Relaxed surfaces of NaPrMo2O8 (I-4)

Miller indices refer to the conventional cell with roughly a = 5.3 Å, c = 11.6 Å. A slab's termination, or an adsorbate's site, needn't be the most stable one. Unless it was free, the lattice is the bulk crystal's, which may come from another functional.

A (112) slab (8 Mo, 4 Na, 32 O and 4 Pr atoms), relaxed in r2SCAN with the first 22 atoms held:
48
Lattice="6.8894 0 0 0 7.5093 0 0 0 28.4846" pbc="T T F"
O 4.2 5.18 11.832
O 6.455 3.402 12.018
O 3.816 2.329 12.423
Na 4.843 0 12.67
Pr 1.398 1.877 12.67
Mo 4.843 3.755 12.67
Mo 1.398 5.632 12.67
O 2.378 7.095 12.899
O 6.697 5.974 13.382
O 2.005 4.169 13.473
O 6.246 1.535 14.076
O 4.901 4.107 14.408
O 2.154 1.426 14.98
O 4.409 7.157 15.166
O 1.77 6.083 15.571
Mo 2.797 0 15.818
Mo 6.242 1.877 15.818
Na 2.797 3.755 15.818
Pr 6.242 5.632 15.818
O 0.332 3.341 16.047
O 4.651 2.219 16.53
O 6.848 0.414 16.621
O 3.146 1.696 7.822
O 6.352 1.322 8.679
O 1.637 6.996 8.846
O 5.844 6.025 9.169
Mo 3.409 1.948 9.475
Mo 0.035 7.429 9.5
O 4.365 3.477 9.592
Na 6.727 3.574 9.614
Pr 3.518 5.76 9.639
O 1.841 2.345 10.247
O 4.064 0.447 10.269
O 1.425 5.253 10.936
O 0.11 0.305 11.256
O 4.216 5.344 17.23
O 2.853 0.4 17.545
O 0.025 5.18 18.149
O 2.329 3.219 18.335
O 6.573 2.261 18.735
Na 0.581 7.34 18.849
Pr 4.269 1.947 18.859
Mo 0.727 3.732 18.969
Mo 4.089 5.672 18.99
O 2.443 5.94 19.445
O 4.984 7.187 19.431
O 4.632 4.189 19.808
O 0.842 3.928 20.646

A (110) slab (12 Mo, 6 Na, 48 O and 6 Pr atoms), relaxed in r2SCAN:
72
Lattice="7.5093 0 0 0 11.5527 0 0 0 26.8239" pbc="T T F"
O 7.369 0.811 6.725
Na 3.624 11.224 8.012
O 1.42 3.628 8.217
Mo 7.449 11.523 8.202
O 4.045 8.944 8.299
O 1.337 10.399 8.281
O 5.906 10.673 8.451
O 3.591 1.824 9.052
O 6.824 8.017 9.102
Mo 2.61 3.31 9.403
O 3.97 4.471 9.39
O 0.019 1.185 9.534
Pr 2.078 8.535 9.636
Mo 5.351 8.816 9.598
Pr 5.775 2.799 9.818
O 7.084 4.7 10.094
O 3.372 10.516 10.267
O 4.236 7.729 10.5
O 1.494 6.586 10.988
O 1.983 3.384 11.077
O 5.911 9.779 11.055
O 5.118 1.046 11.292
Mo 0.071 5.636 11.494
Na 3.887 5.708 11.533
Mo 3.768 11.493 11.683
Na 7.489 11.466 11.726
O 6.236 6.684 11.897
O 1.492 9.429 11.879
O 5.343 3.792 11.977
O 2.291 0.81 12.056
O 0.423 4.679 12.959
O 7.089 1.852 13.054
O 3.31 7.607 13.092
O 4.098 10.462 13.097
Pr 5.633 8.574 13.31
Mo 5.643 2.796 13.428
Mo 1.866 8.573 13.396
Pr 1.876 2.798 13.514
O 4.2 1.831 13.732
O 3.412 4.686 13.727
O 0.42 7.628 13.77
O 7.086 10.455 13.865
O 5.219 6.587 14.768
O 2.166 9.569 14.847
O 1.273 0.908 14.927
O 6.017 3.652 14.944
Na 0.02 5.69 15.098
Mo 3.741 5.717 15.141
Mo 7.438 11.413 15.33
Na 3.622 11.485 15.291
O 2.391 6.822 15.532
O 5.526 9.16 15.746
O 6.015 0.81 15.836
O 1.598 4.003 15.769
O 3.274 1.953 16.324
O 4.137 4.739 16.557
O 0.425 10.477 16.73
Pr 1.735 8.576 17.006
Pr 5.431 2.759 17.188
Mo 2.159 3.04 17.226
O 7.491 6.961 17.29
Mo 4.9 9.086 17.421
O 3.539 10.247 17.434
O 0.685 2.24 17.722
O 3.918 7.6 17.771
O 1.603 4.897 18.373
O 3.464 3.168 18.525
O 6.172 4.623 18.543
Mo 0.061 5.747 18.622
O 6.089 9.404 18.607
Na 3.885 5.448 18.812
O 0.141 6.587 20.099

A (114) slab (10 Mo, 5 Na, 40 O and 5 Pr atoms), relaxed in r2SCAN with the first 28 atoms held:
60
Lattice="7.5093 0 0 3.7546 9.4739 0 0 0 29.162" pbc="T T F"
O 7.157 5.975 12.225
O 7.923 1.121 12.252
O 5.18 2.635 12.281
O 9.729 7.354 12.358
O 3.341 0.578 12.669
O 4.107 5.259 12.776
Mo 3.755 3.522 12.856
Na 7.509 3.522 12.856
Pr 5.632 6.771 14
Mo 9.387 6.771 14
O 6.083 0.218 14.141
O 9.045 5.034 14.143
O 3.402 2.999 14.514
O 7.923 7.619 14.541
O 5.974 4.378 14.648
O 5.18 9.133 14.571
O 3.341 7.076 14.958
Na 3.755 0.546 15.145
Mo 7.509 0.546 15.145
O 7.862 2.283 15.065
Pr 1.877 3.795 16.289
Mo 5.632 3.795 16.289
O 5.29 2.058 16.432
O 6.083 6.716 16.43
O 7.157 0.023 16.804
O 4.169 4.643 16.831
O 2.219 1.402 16.937
O 8.935 6.157 16.86
O 7.185 3.102 8.029
O 4.381 3.667 9.256
Mo 6.066 2.978 9.383
Pr 1.899 3.336 9.459
O 6.287 6.103 9.561
O 5.879 1.261 9.696
O 9.131 5.616 9.937
O 2.067 0.985 10.027
O 7.887 8.221 10.513
O 7.223 3.558 10.603
Na 4.015 6.292 10.612
Mo 7.635 6.468 10.579
Mo 1.866 0.321 11.667
O 2.387 3.23 11.742
O 5.177 8.082 11.684
Pr 5.554 0.221 11.85
O 7.101 4.064 17.219
Na 3.945 6.996 17.492
Mo 7.521 7.029 17.503
O 8.101 8.73 17.526
O 5.441 8.548 18.498
Mo 1.864 0.785 18.594
Pr 5.551 1.025 18.586
O 2.158 3.647 18.652
O 7.31 6.392 19.08
O 5.196 3.235 19.175
O 7.816 1.424 19.273
Na 7.484 4.04 19.55
O 3.84 5.835 19.471
O 3.32 1.076 19.568
Mo 3.624 4.131 19.644
O 3.257 3.844 21.277

A (123) slab (12 Mo, 6 Na, 48 O and 6 Pr atoms), relaxed in r2SCAN with the first 33 atoms held:
72
Lattice="6.8894 0 0 -2.0462 11.6956 0 0 0 29.5398" pbc="T T F"
O 3.824 3.134 12.338
O -1.104 11.061 12.396
Mo 2.797 1.695 12.484
O -0.652 7.917 12.554
O 0.693 5.351 12.926
O 1.185 2.21 13.017
Mo 4.195 11.582 12.989
O 3.216 10.111 13.163
Na 0.751 9.774 13.494
O 3.44 0.547 13.675
O 3.589 5.543 13.844
Pr 4.195 7.966 14
O 5.786 3.829 14.417
O 1.778 7.598 14.359
Mo 0.751 6.158 14.505
O 6.237 0.685 14.575
O -1.353 9.814 14.947
Mo 4.195 4.35 15.01
O -0.861 6.673 15.039
O 3.216 2.879 15.184
Na 0.751 2.542 15.516
O 1.393 5.011 15.696
O 1.543 10.007 15.865
Pr 4.195 0.734 16.021
O 1.778 0.366 16.38
O 3.74 8.293 16.438
Mo -1.296 10.622 16.526
O 4.191 5.148 16.596
O 5.536 2.582 16.968
Mo 2.149 8.814 17.031
O 3.982 11.137 17.06
O 1.17 7.343 17.205
Na 5.594 7.005 17.537
O 1.012 3.308 7.551
O 3.305 2.171 8.661
O 0.645 0.837 8.913
Mo 1.587 2.424 8.873
O 2.689 8.306 8.919
Na 5.061 0.826 9.423
O -1.151 8.268 9.749
Pr -0.727 10.628 10.08
O 3.849 10.402 10.342
O 1.151 3.364 10.395
Mo 2.808 8.918 10.489
O 1.054 6.731 10.571
O 2.722 0.842 10.946
O 5.39 5.533 10.983
Mo -0.585 7.093 10.953
O 1.219 9.6 10.973
Na 2.835 5.382 11.364
O 3.5 7.732 11.669
O 5.657 1.094 11.819
Pr -0.602 3.541 11.971
O -0.646 9.457 17.734
O 1.553 2.795 18.013
Pr 2.135 5.133 17.999
O 3.704 0.877 18.541
Mo 5.617 3.475 18.53
O -0.25 4.97 18.474
O 2.167 9.61 18.62
O 3.98 3.924 19.016
Mo 2.195 1.598 19.189
Na 5.745 0.096 19.359
O 3.057 6.887 19.374
O 1.19 0.096 19.53
O 6.214 2.372 19.721
Pr 0.084 9.74 19.953
O 4.848 8.956 20.46
O 2.492 2.276 20.707
Mo 3.36 7.95 20.786
O 1.884 8.896 21.221
O 3.714 6.957 22.101
